Relaxed surfaces of BeZnSi2As4 (I-4)

Miller indices refer to the conventional cell with roughly a = 5.5 Å, c = 10.8 Å. A slab's termination, or an adsorbate's site, needn't be the most stable one. Unless it was free, the lattice is the bulk crystal's, which may come from another functional.

A (100) slab (16 As, 4 Be, 8 Si and 4 Zn atoms), relaxed in r2SCAN:
32
Lattice="5.464 0 0 0 10.8107 0 0 0 24.8899" pbc="T T F"
As 1.997 1.618 7.024
As 3.734 3.479 7.066
Si 0.073 2.552 8.359
Si 3.061 10.739 8.48
Zn 4.738 8.949 8.56
Be 3.02 4.889 8.655
As 1.257 4.14 9.642
As 4.019 6.726 9.572
As 1.355 9.596 9.728
As 4.33 1.279 9.926
Zn 2.761 2.743 11.036
Si 2.651 8.089 11.014
Si 5.418 5.47 11.07
Be 0.09 10.784 11.187
As 1.374 6.732 12.438
As 4.092 9.509 12.356
As 1.358 1.326 12.452
As 4.104 4.104 12.534
Be 2.642 5.379 13.703
Si 2.778 0.065 13.819
Si 0.081 2.683 13.876
Zn 5.435 8.149 13.854
As 3.866 6.685 14.964
As 1.377 4.191 15.162
As 1.475 9.545 15.248
As 4.177 1.32 15.318
Be 5.176 10.295 16.235
Zn 3.458 3.544 16.33
Si 5.134 5.334 16.409
Si 2.659 7.957 16.531
As 4.462 8.884 17.824
As 0.735 7.024 17.866

A (100) slab with CO added as an adsorbate (32 As, 8 Be, 1 C, 1 O, 16 Si and 8 Zn atoms), relaxed in r2SCAN with the first 36 atoms held:
66
Lattice="-10.9279 0 0 -5.464 -10.8107 0 0 0 24.8899" pbc="T T F"
As -14.395 -9.192 5.774
As -8.931 -9.192 5.774
As -12.658 -7.332 5.816
As -7.194 -7.332 5.816
Si -10.855 -8.259 7.109
Si -5.391 -8.259 7.109
Si -7.866 -0.071 7.23
Si -2.402 -0.071 7.23
Zn -11.654 -1.861 7.31
Zn -6.19 -1.861 7.31
Be -13.372 -5.921 7.405
Be -7.908 -5.921 7.405
As -12.373 -4.085 8.322
As -6.909 -4.085 8.322
As -9.671 -6.671 8.392
As -4.207 -6.671 8.392
As -9.573 -1.215 8.478
As -4.109 -1.215 8.478
As -12.062 -9.531 8.676
As -6.598 -9.531 8.676
Zn -13.631 -8.067 9.786
Zn -8.167 -8.067 9.786
Si -10.974 -5.341 9.82
Si -5.51 -5.341 9.82
Si -8.277 -2.722 9.764
Si -2.813 -2.722 9.764
Be -10.838 -0.026 9.937
Be -5.374 -0.026 9.937
As -6.836 -1.301 11.106
As -1.372 -1.301 11.106
As -15.034 -9.485 11.202
As -9.57 -9.485 11.202
As -9.554 -4.079 11.188
As -4.09 -4.079 11.188
As -12.288 -6.707 11.284
As -6.824 -6.707 11.284
Be -8.286 -5.431 12.457
Be -2.822 -5.429 12.451
Si -8.16 -10.758 12.578
Si -13.608 -10.745 12.57
Si -10.848 -8.122 12.624
Si -5.386 -8.128 12.625
Zn -10.951 -2.657 12.603
Zn -5.511 -2.675 12.593
As -12.523 -4.121 13.711
As -7.067 -4.125 13.726
As -9.551 -6.619 13.916
As -4.092 -6.615 13.909
As -9.449 -1.257 14.001
As -4.034 -1.291 13.978
As -12.221 -9.474 14.059
As -6.756 -9.493 14.067
Be -0.281 -0.504 14.989
Zn -12.937 -7.26 15.062
Zn -7.467 -7.266 15.083
Si -11.257 -5.47 15.164
Si -5.792 -5.477 15.162
Be -5.575 -0.293 15.229
Si -8.256 -2.836 15.287
Si -2.802 -2.841 15.273
C -10.148 -10.192 16.393
As -10.186 -3.775 16.618
As -4.713 -3.799 16.617
As -6.465 -1.956 16.646
As -1 -1.916 16.572
O -9.534 -9.662 17.183

A (100) slab with CO added as an adsorbate (32 As, 8 Be, 1 C, 1 O, 16 Si and 8 Zn atoms), relaxed in r2SCAN with the first 36 atoms held:
66
Lattice="-10.9279 0 0 -5.464 -10.8107 0 0 0 24.8899" pbc="T T F"
As -14.395 -9.192 5.774
As -8.931 -9.192 5.774
As -12.658 -7.332 5.816
As -7.194 -7.332 5.816
Si -10.855 -8.259 7.109
Si -5.391 -8.259 7.109
Si -7.866 -0.071 7.23
Si -2.402 -0.071 7.23
Zn -11.654 -1.861 7.31
Zn -6.19 -1.861 7.31
Be -13.372 -5.921 7.405
Be -7.908 -5.921 7.405
As -12.373 -4.085 8.322
As -6.909 -4.085 8.322
As -9.671 -6.671 8.392
As -4.207 -6.671 8.392
As -9.573 -1.215 8.478
As -4.109 -1.215 8.478
As -12.062 -9.531 8.676
As -6.598 -9.531 8.676
Zn -13.631 -8.067 9.786
Zn -8.167 -8.067 9.786
Si -10.974 -5.341 9.82
Si -5.51 -5.341 9.82
Si -8.277 -2.722 9.764
Si -2.813 -2.722 9.764
Be -10.838 -0.026 9.937
Be -5.374 -0.026 9.937
As -6.836 -1.301 11.106
As -1.372 -1.301 11.106
As -15.034 -9.485 11.202
As -9.57 -9.485 11.202
As -9.554 -4.079 11.188
As -4.09 -4.079 11.188
As -12.288 -6.707 11.284
As -6.824 -6.707 11.284
Be -2.819 -5.43 12.441
Be -8.291 -5.434 12.454
Si -13.614 -10.744 12.573
Si -8.151 -10.747 12.568
Si -10.847 -8.124 12.622
Si -5.376 -8.125 12.629
Zn -10.96 -2.665 12.605
Zn -5.495 -2.662 12.604
As -12.535 -4.132 13.703
As -7.057 -4.134 13.712
As -9.563 -6.623 13.915
As -4.05 -6.623 13.906
As -9.45 -1.27 14
As -3.993 -1.262 14
As -12.208 -9.477 14.065
As -6.746 -9.496 14.067
Be -5.762 -0.515 14.98
Be -0.291 -0.534 14.98
Zn -7.471 -7.269 15.069
Si -11.309 -5.523 15.141
Si -5.778 -5.489 15.144
Zn -12.997 -7.347 15.269
Si -8.279 -2.874 15.279
Si -2.809 -2.858 15.272
As -10.212 -3.823 16.595
As -4.727 -3.795 16.607
As -6.474 -1.934 16.568
As -1.003 -1.944 16.569
C -13.733 -8.121 17.025
O -14.11 -8.509 18.014

A (100) slab (32 As, 8 Be, 16 Si and 8 Zn atoms), relaxed in r2SCAN with the first 36 atoms held:
64
Lattice="-10.9279 0 0 -5.464 -10.8107 0 0 0 24.8899" pbc="T T F"
As -14.395 -9.192 5.774
As -8.931 -9.192 5.774
As -12.658 -7.332 5.816
As -7.194 -7.332 5.816
Si -10.855 -8.259 7.109
Si -5.391 -8.259 7.109
Si -7.866 -0.071 7.23
Si -2.402 -0.071 7.23
Zn -11.654 -1.861 7.31
Zn -6.19 -1.861 7.31
Be -13.372 -5.921 7.405
Be -7.908 -5.921 7.405
As -12.373 -4.085 8.322
As -6.909 -4.085 8.322
As -9.671 -6.671 8.392
As -4.207 -6.671 8.392
As -9.573 -1.215 8.478
As -4.109 -1.215 8.478
As -12.062 -9.531 8.676
As -6.598 -9.531 8.676
Zn -13.631 -8.067 9.786
Zn -8.167 -8.067 9.786
Si -10.974 -5.341 9.82
Si -5.51 -5.341 9.82
Si -8.277 -2.722 9.764
Si -2.813 -2.722 9.764
Be -10.838 -0.026 9.937
Be -5.374 -0.026 9.937
As -6.836 -1.301 11.106
As -1.372 -1.301 11.106
As -15.034 -9.485 11.202
As -9.57 -9.485 11.202
As -9.554 -4.079 11.188
As -4.09 -4.079 11.188
As -12.288 -6.707 11.284
As -6.824 -6.707 11.284
Be -8.287 -5.433 12.454
Be -2.823 -5.432 12.453
Si -13.614 -10.746 12.569
Si -8.151 -10.747 12.571
Si -10.848 -8.129 12.625
Si -5.383 -8.127 12.625
Zn -10.961 -2.665 12.602
Zn -5.497 -2.665 12.602
As -12.525 -4.13 13.716
As -7.064 -4.128 13.717
As -9.552 -6.622 13.913
As -4.088 -6.619 13.913
As -9.455 -1.266 13.995
As -3.99 -1.268 13.996
As -12.214 -9.492 14.065
As -6.749 -9.492 14.067
Be -5.748 -0.515 14.985
Be -0.289 -0.519 14.985
Zn -12.936 -7.272 15.08
Zn -7.471 -7.269 15.079
Si -11.259 -5.48 15.162
Si -5.795 -5.478 15.163
Si -2.806 -2.857 15.28
Si -8.267 -2.849 15.282
As -10.188 -3.786 16.615
As -4.729 -3.787 16.619
As -6.462 -1.922 16.575
As -1.004 -1.929 16.574

A (100) slab (32 As, 8 Be, 16 Si and 8 Zn atoms), relaxed in HSE06+D4 with the first 36 atoms held:
64
Lattice="-10.9279 0 0 -5.464 -10.8107 0 0 0 24.8899" pbc="T T F"
As -14.395 -9.192 5.774
As -8.931 -9.192 5.774
As -12.658 -7.332 5.816
As -7.194 -7.332 5.816
Si -10.855 -8.259 7.109
Si -5.391 -8.259 7.109
Si -7.866 -0.071 7.23
Si -2.402 -0.071 7.23
Zn -11.654 -1.861 7.31
Zn -6.19 -1.861 7.31
Be -13.372 -5.921 7.405
Be -7.908 -5.921 7.405
As -12.373 -4.085 8.322
As -6.909 -4.085 8.322
As -9.671 -6.671 8.392
As -4.207 -6.671 8.392
As -9.573 -1.215 8.478
As -4.109 -1.215 8.478
As -12.062 -9.531 8.676
As -6.598 -9.531 8.676
Zn -13.631 -8.067 9.786
Zn -8.167 -8.067 9.786
Si -10.974 -5.341 9.82
Si -5.51 -5.341 9.82
Si -8.277 -2.722 9.764
Si -2.813 -2.722 9.764
Be -10.838 -0.026 9.937
Be -5.374 -0.026 9.937
As -6.836 -1.301 11.106
As -1.372 -1.301 11.106
As -15.034 -9.485 11.202
As -9.57 -9.485 11.202
As -9.554 -4.079 11.188
As -4.09 -4.079 11.188
As -12.288 -6.707 11.284
As -6.824 -6.707 11.284
Be -8.294 -5.441 12.413
Be -2.83 -5.441 12.413
Si -13.604 -10.74 12.542
Si -8.14 -10.74 12.542
Si -10.849 -8.125 12.6
Si -5.385 -8.125 12.6
Zn -10.951 -2.654 12.6
Zn -5.487 -2.654 12.6
As -12.541 -4.135 13.654
As -7.077 -4.135 13.654
As -9.556 -6.61 13.859
As -4.092 -6.61 13.859
As -12.207 -9.495 14.025
As -6.743 -9.495 14.025
As -9.436 -1.247 13.966
As -3.972 -1.247 13.966
Be -5.747 -0.518 14.915
Be -0.283 -0.518 14.915
Zn -12.949 -7.272 15.043
Zn -7.485 -7.272 15.043
Si -11.261 -5.472 15.092
Si -5.797 -5.472 15.092
Si -8.271 -2.862 15.211
Si -2.807 -2.862 15.211
As -10.192 -3.787 16.522
As -4.728 -3.787 16.522
As -6.459 -1.936 16.483
As -0.995 -1.936 16.483

A (100) slab with CO added as an adsorbate (32 As, 8 Be, 1 C, 1 O, 16 Si and 8 Zn atoms), relaxed in HSE06+D4 with the first 36 atoms held:
66
Lattice="-10.9279 0 0 -5.464 -10.8107 0 0 0 24.8899" pbc="T T F"
As -14.395 -9.192 5.774
As -8.931 -9.192 5.774
As -12.658 -7.332 5.816
As -7.194 -7.332 5.816
Si -10.855 -8.259 7.109
Si -5.391 -8.259 7.109
Si -7.866 -0.071 7.23
Si -2.402 -0.071 7.23
Zn -11.654 -1.861 7.31
Zn -6.19 -1.861 7.31
Be -13.372 -5.921 7.405
Be -7.908 -5.921 7.405
As -12.373 -4.085 8.322
As -6.909 -4.085 8.322
As -9.671 -6.671 8.392
As -4.207 -6.671 8.392
As -9.573 -1.215 8.478
As -4.109 -1.215 8.478
As -12.062 -9.531 8.676
As -6.598 -9.531 8.676
Zn -13.631 -8.067 9.786
Zn -8.167 -8.067 9.786
Si -10.974 -5.341 9.82
Si -5.51 -5.341 9.82
Si -8.277 -2.722 9.764
Si -2.813 -2.722 9.764
Be -10.838 -0.026 9.937
Be -5.374 -0.026 9.937
As -6.836 -1.301 11.106
As -1.372 -1.301 11.106
As -15.034 -9.485 11.202
As -9.57 -9.485 11.202
As -9.554 -4.079 11.188
As -4.09 -4.079 11.188
As -12.288 -6.707 11.284
As -6.824 -6.707 11.284
Be -8.294 -5.441 12.418
Be -2.828 -5.438 12.412
Si -8.153 -10.753 12.55
Si -13.599 -10.74 12.542
Si -10.849 -8.12 12.599
Si -5.389 -8.126 12.599
Zn -5.507 -2.671 12.585
Zn -10.944 -2.648 12.599
As -12.538 -4.126 13.651
As -7.084 -4.133 13.665
As -9.556 -6.609 13.864
As -4.097 -6.605 13.855
As -4.022 -1.277 13.939
As -12.214 -9.479 14.017
As -6.75 -9.497 14.024
As -9.431 -1.24 13.971
Be -0.287 -0.516 14.911
Zn -12.95 -7.262 15.025
Zn -7.477 -7.266 15.045
Si -11.26 -5.462 15.095
Si -5.794 -5.466 15.093
Si -8.26 -2.845 15.219
Si -2.81 -2.85 15.202
Be -5.59 -0.307 15.163
C -10.109 -10.184 16.277
As -10.19 -3.772 16.529
As -4.717 -3.791 16.528
As -1.001 -1.929 16.482
As -6.462 -1.962 16.551
O -9.438 -9.628 16.99
